Relaxed structures: P63/mmc NiAs(10-10) on Fm-3m BaS(100)

9 cells of NiAs(10-10) on 8 of BaS(100), with [2-423] along [011]; the film is strained by +3.3% and −2.3% in the plane and −0.3% along its normal. The learned potential PET-MAD placed the film on the substrate, for up to three pairs of terminations. DFT then relaxed up to 6 Å on each side of the interface, with the rest of the substrate held and the rest of the film rigid, and the same atoms of each slab alone.

The strained slab of P63/mmc NiAs(10-10) alone (72 As and 72 Ni atoms), relaxed in r2SCAN+rVV10:
144
Lattice="9.034 0 0 0 18.068 0 0 0 25.6" pbc="T T F"
As 6.201 0.48 7.263
As 3.178 2.477 7.262
As 0.166 4.48 7.261
As 6.184 6.481 7.264
As 3.195 8.512 7.264
As 0.177 10.515 7.263
As 6.197 12.519 7.264
As 3.168 14.507 7.263
As 0.168 16.529 7.263
Ni 8.462 0.423 8.322
Ni 3.931 0.515 8.322
Ni 5.435 2.44 8.32
Ni 0.921 2.52 8.322
Ni 2.429 4.442 8.325
Ni 6.947 4.525 8.324
Ni 8.458 6.446 8.323
Ni 3.922 6.543 8.322
Ni 5.456 8.449 8.325
Ni 0.916 8.548 8.324
Ni 2.43 10.467 8.321
Ni 6.946 10.552 8.322
Ni 8.454 12.474 8.324
Ni 3.941 12.553 8.323
Ni 5.438 14.482 8.322
Ni 0.915 14.57 8.322
Ni 2.44 16.48 8.323
Ni 6.936 16.58 8.322
As 1.678 0.466 9.112
As 7.695 2.471 9.111
As 4.689 4.494 9.111
As 1.674 6.496 9.115
As 7.702 8.499 9.115
As 4.687 10.498 9.111
As 1.68 12.52 9.111
As 7.695 14.527 9.112
As 4.689 16.534 9.116
As 4.688 1.477 10.312
As 1.674 3.48 10.313
As 7.699 5.489 10.314
As 4.686 7.496 10.314
As 1.677 9.508 10.313
As 7.698 11.512 10.313
As 4.688 13.52 10.313
As 1.676 15.527 10.313
As 7.698 17.535 10.313
Ni 2.421 1.469 11.288
Ni 6.954 1.479 11.287
Ni 3.94 3.488 11.288
Ni 8.442 3.478 11.291
Ni 0.933 5.493 11.289
Ni 5.432 5.485 11.289
Ni 2.418 7.494 11.287
Ni 6.955 7.502 11.286
Ni 3.944 9.508 11.289
Ni 8.443 9.501 11.289
Ni 0.93 11.518 11.29
Ni 5.432 11.508 11.289
Ni 2.421 13.515 11.289
Ni 6.954 13.525 11.288
Ni 3.943 15.532 11.287
Ni 8.441 15.524 11.289
Ni 0.932 17.539 11.288
Ni 5.431 17.532 11.287
As 0.17 1.475 12.292
As 6.193 3.483 12.292
As 3.181 5.49 12.292
As 0.17 7.498 12.292
As 6.193 9.505 12.292
As 3.181 11.513 12.292
As 0.17 13.52 12.292
As 6.193 15.528 12.292
As 3.181 17.535 12.292
As 6.193 0.471 13.326
As 3.181 2.479 13.326
As 0.17 4.486 13.326
As 6.193 6.494 13.326
As 3.181 8.501 13.326
As 0.17 10.509 13.326
As 6.193 12.517 13.326
As 3.181 14.524 13.326
As 0.17 16.532 13.326
Ni 3.939 0.476 14.349
Ni 8.445 0.466 14.347
Ni 0.927 2.483 14.349
Ni 5.433 2.473 14.347
Ni 2.422 4.481 14.347
Ni 6.95 4.491 14.349
Ni 3.939 6.499 14.349
Ni 8.445 6.488 14.347
Ni 0.927 8.506 14.349
Ni 5.433 8.496 14.347
Ni 2.422 10.504 14.347
Ni 6.95 10.514 14.349
Ni 3.939 12.521 14.349
Ni 8.445 12.511 14.347
Ni 0.927 14.529 14.349
Ni 5.433 14.519 14.347
Ni 2.422 16.526 14.347
Ni 6.95 16.536 14.349
As 1.675 0.47 15.308
As 7.698 2.478 15.308
As 4.686 4.485 15.308
As 1.675 6.493 15.308
As 7.698 8.501 15.308
As 4.686 10.508 15.308
As 1.675 12.516 15.308
As 7.698 14.523 15.308
As 4.686 16.531 15.308
As 4.685 1.476 16.509
As 1.674 3.483 16.509
As 7.696 5.491 16.509
As 4.685 7.498 16.509
As 1.674 9.506 16.509
As 7.696 11.513 16.509
As 4.685 13.521 16.509
As 1.674 15.528 16.509
As 7.696 17.536 16.509
Ni 2.433 1.421 17.29
Ni 6.934 1.527 17.289
Ni 8.456 3.428 17.29
Ni 3.923 3.534 17.289
Ni 5.444 5.436 17.29
Ni 0.911 5.542 17.289
Ni 2.433 7.443 17.29
Ni 6.934 7.55 17.289
Ni 8.456 9.451 17.29
Ni 3.923 9.557 17.289
Ni 5.444 11.459 17.29
Ni 0.911 11.565 17.289
Ni 2.433 13.466 17.29
Ni 6.934 13.572 17.289
Ni 8.456 15.474 17.29
Ni 3.923 15.58 17.289
Ni 5.444 17.481 17.29
Ni 0.911 17.587 17.289
As 0.166 1.472 18.341
As 6.188 3.48 18.341
As 3.177 5.487 18.341
As 0.166 7.495 18.341
As 6.188 9.502 18.341
As 3.177 11.51 18.341
As 0.166 13.518 18.341
As 6.188 15.525 18.341
As 3.177 17.533 18.341
